Relaxed crystal structures

Rb2Si2O5 (P-43m), relaxed in r2SCAN:
{"group": "P-43m", "cell": {"a": 6.899}, "sites": [["Rb", "4e", 0.6925, 0.6925, 0.6925], ["Si", "4e", 0.1488, 0.1488, 0.1488], ["O", "4e", 0.2798, 0.2798, 0.2798], ["O", "6f", 0.2682, 0, 0]]}

Rb2Si2O5 (R-3), relaxed in r2SCAN:
{"group": "R-3", "cell": {"a": 10.432, "c": 20.48}, "sites": [["Rb", "18f", 0.4063, 0.3844, 0.1126], ["Rb", "6c", 0, 0, 0.3445], ["Si", "18f", 0.2149, 0.9465, 0.0445], ["Si", "6c", 0, 0, 0.1325], ["O", "18f", 0.3326, 0.9099, 0.0728], ["O", "18f", 0.0997, 0.9324, 0.1026], ["O", "18f", 0.2866, 0.113, 0.0125], ["O", "6c", 0, 0, 0.2092]]}

Rb2Si2O5 (P42/nmc), relaxed in r2SCAN:
{"group": "P4_2/nmc", "origin": 1, "cell": {"a": 9.325, "c": 7.493}, "sites": [["Rb", "8g", 0, 0.2996, 0.6259], ["Si", "8g", 0, 0.1561, 0.1347], ["O", "8g", 0, 0.2932, 0.2535], ["O", "4c", 0, 0, 0.2461], ["O", "8f", 0.1415, 0.1415, 0]]}

Rb2Si2O5 (C2/c), relaxed in r2SCAN:
{"group": "C2/c", "cell": {"a": 12.713, "b": 12.84, "c": 7.805, "beta": 107.01}, "sites": [["Rb", "8f", 0.1418, 0.06, 0.1854], ["Rb", "8f", 0.1579, 0.3629, 0.3494], ["Si", "8f", 0.0585, 0.2111, 0.6191], ["Si", "8f", 0.104, 0.3708, 0.8891], ["O", "4e", 0, 0.5642, 0.25], ["O", "4e", 0, 0.8558, 0.25], ["O", "8f", 0.042, 0.2895, 0.9968], ["O", "8f", 0.1082, 0.1418, 0.4977], ["O", "8f", 0.1475, 0.2922, 0.7526], ["O", "8f", 0.1951, 0.4405, 0.0144]]}

Rb2Si2O5 (C2/c), relaxed in PBEsol:
{"group": "C2/c", "cell": {"a": 12.726, "b": 12.821, "c": 7.764, "beta": 106.57}, "sites": [["Rb", "8f", 0.1426, 0.06, 0.1844], ["Rb", "8f", 0.159, 0.3636, 0.3488], ["Si", "8f", 0.0585, 0.2108, 0.6176], ["Si", "8f", 0.1037, 0.3711, 0.8889], ["O", "4e", 0, 0.5629, 0.25], ["O", "4e", 0, 0.857, 0.25], ["O", "8f", 0.042, 0.2894, 0.9996], ["O", "8f", 0.1091, 0.1407, 0.4956], ["O", "8f", 0.1479, 0.2923, 0.751], ["O", "8f", 0.1951, 0.4413, 0.0142]]}

Rb6Si8O19 (C2), relaxed in r2SCAN:
{"group": "C2", "cell": {"a": 13.491, "b": 8.005, "c": 12.634, "beta": 96.96}, "sites": [["Rb", "4c", 0.2845, 0, 0.2425], ["Rb", "4c", 0.5992, 0.0355, 0.2006], ["Rb", "4c", 0.3342, -0.0583, 0.5226], ["Si", "4c", -0.0154, 0.0166, 0.1237], ["Si", "4c", -0.0259, 0.2144, 0.3068], ["Si", "4c", 0.068, 0.892, 0.3276], ["Si", "4c", 0.8548, 0.9175, 0.2709], ["O", "2a", 0, 1.0219, 0], ["O", "4c", -0.0122, 0.2045, 0.1748], ["O", "4c", 0.0733, 0.9085, 0.1922], ["O", "4c", 0.8786, 0.9304, 0.1423], ["O", "4c", -0.0249, 0.3993, 0.3451], ["O", "4c", 0.1594, 0.7881, 0.3771], ["O", "4c", 0.7521, 0.8348, 0.2822], ["O", "4c", 0.9541, 0.8169, 0.3293], ["O", "4c", 0.8677, 0.1136, 0.3123], ["O", "4c", 0.0629, 0.0903, 0.3639]]}

Rb2SiO3 (P63/m), relaxed in r2SCAN:
{"group": "P6_3/m", "cell": {"a": 8.993, "c": 12.551}, "sites": [["Rb", "6h", 0.8751, 0.6837, 0.25], ["Rb", "4f", "1/3", "2/3", 0.468], ["Rb", "2b", 0, 0, 0], ["Si", "6h", 0.5602, 0.7424, 0.25], ["O", "12i", 0.6695, 0.7841, 0.1423], ["O", "6h", 0.4593, 0.8575, 0.25]]}

Si2O3Br2 (C2), relaxed in r2SCAN:
{"group": "C2", "cell": {"a": 10.975, "b": 8.48, "c": 8.486, "beta": 129.4}, "sites": [["Si", "4c", 0.0721, 0, 0.2314], ["Si", "4c", 0.1182, 0.3145, 0.4554], ["O", "2a", 0, 0.035, 0], ["O", "2b", 0, 0.2703, 0.5], ["O", "4c", 0.1395, 0.1612, 0.3623], ["O", "4c", 0.2139, 0.8725, 0.3371], ["Br", "4c", 0.0168, 0.5051, 0.2321], ["Br", "4c", 0.1203, 0.9071, 0.7818]]}

Si2O3Br2 (R3), relaxed in r2SCAN:
{"group": "R3", "cell": {"a": 12.706, "c": 6.338}, "sites": [["Si", "3a", 0, 0, 0], ["Si", "9b", 0.0309, 0.2491, 0.1449], ["O", "9b", 0.0023, 0.4071, 0.6002], ["O", "9b", 0.1284, 0.0196, 0.084], ["Br", "3a", 0, 0, 0.6552], ["Br", "9b", 0.0257, 0.5467, 0.0209]]}

Rb2Si2O5 (P21/c), relaxed in r2SCAN:
{"group": "P2_1/c", "cell": {"a": 9.882, "b": 8.499, "c": 17.812, "beta": 123.49}, "sites": [["Rb", "4e", 0.1763, 0.1354, 0.0893], ["Rb", "4e", 0.2474, 0.6374, 0.0863], ["Rb", "4e", 0.2619, 0.5967, 0.4166], ["Rb", "4e", 0.3203, 0.118, 0.41], ["Si", "4e", 0.0554, 0.6966, 0.6926], ["Si", "4e", 0.0733, 0.0806, 0.6924], ["Si", "4e", 0.4255, 0.6759, 0.8101], ["Si", "4e", 0.4448, 0.0592, 0.8058], ["O", "4e", 0.0032, 0.6254, 0.5988], ["O", "4e", 0.0522, 0.6592, 0.9008], ["O", "4e", 0.0536, 0.6104, 0.1933], ["O", "4e", 0.0709, 0.1457, 0.7787], ["O", "4e", 0.2363, 0.6441, 0.7786], ["O", "4e", 0.2618, 0.1123, 0.7219], ["O", "4e", 0.4335, 0.6055, 0.7266], ["O", "4e", 0.444, 0.6335, 0.3061], ["O", "4e", 0.4513, 0.1026, 0.5948], ["O", "4e", 0.4969, 0.6324, 0.5999]]}
